Relaxed structures from a DFT study of gaseous AlMe2(NSi2H6); name: (disilylamido)dimethylaluminium

They can include metastable forms and fragments. An ion may have rearranged or come apart. Learned potentials proposed many of the starting structures.

The neutral form of AlMe2(NSi2H6) (1 Al, 2 C, 12 H, 1 N and 2 Si atoms, singlet), relaxed in ωB97X-D3(BJ):
18
pbc="F F F"
Al 0.796 0.179 0.446
C 0.614 0.134 2.386
H 1.462 0.621 2.895
H -0.313 0.621 2.733
H 0.574 -0.909 2.748
C 2.46 0.528 -0.503
H 2.396 1.457 -1.095
H 3.312 0.63 0.188
H 2.698 -0.278 -1.218
Si -0.804 -0.116 -2.202
N -0.712 -0.149 -0.481
Si -2.163 -0.515 0.384
H -1.129 -1.457 -2.763
H 0.502 0.321 -2.76
H -1.856 0.828 -2.672
H -2.674 0.66 1.143
H -3.212 -0.933 -0.586
H -1.953 -1.62 1.358

The cation of AlMe2(NSi2H6) (1 Al, 2 C, 12 H, 1 N and 2 Si atoms, charge +1, doublet), relaxed in ωB97X-D3(BJ):
18
pbc="F F F"
Al -0.425 0.991 -0.121
C -0.157 2.004 1.494
H -0.625 1.51 2.362
H -0.586 3.015 1.405
H 0.917 2.111 1.721
C -1.193 1.152 -1.878
H -1.98 0.396 -2.04
H -1.643 2.146 -2.026
H -0.434 1.002 -2.664
Si -0.76 -2.183 0.151
N 0.325 -0.758 0.091
Si 2.101 -0.953 0.231
H -2.081 -1.672 0.576
H -0.164 -3.156 1.089
H -0.758 -2.649 -1.256
H 2.694 0.243 -0.405
H 2.307 -0.976 1.699
H 2.462 -2.224 -0.429

The anion of AlMe2(NSi2H6) (1 Al, 2 C, 12 H, 1 N and 2 Si atoms, charge -1, doublet), relaxed in ωB97X-D3(BJ):
18
pbc="F F F"
Al 0.912 -0.581 0.544
C 0.605 0.33 2.305
H 1.538 0.334 2.898
H 0.308 1.386 2.144
H -0.174 -0.143 2.928
C 2.317 0.358 -0.537
H 2.028 1.414 -0.709
H 3.278 0.362 0.01
H 2.508 -0.099 -1.524
Si -2.166 -0.393 0.438
N -0.721 -0.475 -0.439
Si -0.622 -0.369 -2.125
H -3.359 -0.656 -0.432
H -2.432 0.936 1.078
H -2.224 -1.392 1.548
H 0.339 -1.353 -2.71
H -1.947 -0.631 -2.777
H -0.19 0.97 -2.641

The neutral form of AlMe(NSi2H6) (1 Al, 1 C, 9 H, 1 N and 2 Si atoms, doublet), relaxed in ωB97X-D3(BJ):
14
pbc="F F F"
Al 0.488 -0.059 1.58
C 2.194 0.848 1.205
H 2.72 0.335 0.381
H 2.869 0.889 2.073
H 1.997 1.884 0.876
Si -0.076 0.263 -1.433
N -0.574 -0.302 0.13
Si -2.106 -1.104 0.206
H -1.185 0.039 -2.4
H 0.247 1.715 -1.409
H 1.129 -0.459 -1.924
H -2.143 -2.289 -0.694
H -2.34 -1.559 1.603
H -3.22 -0.201 -0.195

The cation of AlMe(NSi2H6) (1 Al, 1 C, 9 H, 1 N and 2 Si atoms, charge +1, singlet), relaxed in ωB97X-D3(BJ):
14
pbc="F F F"
Al 0.531 0.123 0.768
C 1.991 0.776 1.799
H 2.653 1.397 1.176
H 2.575 -0.063 2.21
H 1.622 1.385 2.64
Si -0.513 0.345 -2.309
N -0.507 -0.149 -0.615
Si -1.595 -1.131 0.284
H -1.759 1.101 -2.565
H 0.686 1.194 -2.49
H -0.45 -0.873 -3.146
H -1.592 -2.58 0.014
H -0.727 -0.958 1.624
H -2.916 -0.567 0.611

The anion of AlMe(NSi2H6) (1 Al, 1 C, 9 H, 1 N and 2 Si atoms, charge -1, singlet), relaxed in ωB97X-D3(BJ):
14
pbc="F F F"
Al 0.843 -0.055 1.713
C 2.223 0.995 0.61
H 2.539 0.527 -0.343
H 3.133 1.13 1.225
H 1.849 2.009 0.364
Si -0.249 0.202 -1.273
N -0.488 -0.353 0.321
Si -1.937 -1.184 0.646
H -1.455 -0.094 -2.124
H -0.04 1.675 -1.393
H 0.892 -0.444 -1.992
H -2.134 -2.399 -0.217
H -2.008 -1.65 2.058
H -3.168 -0.357 0.405
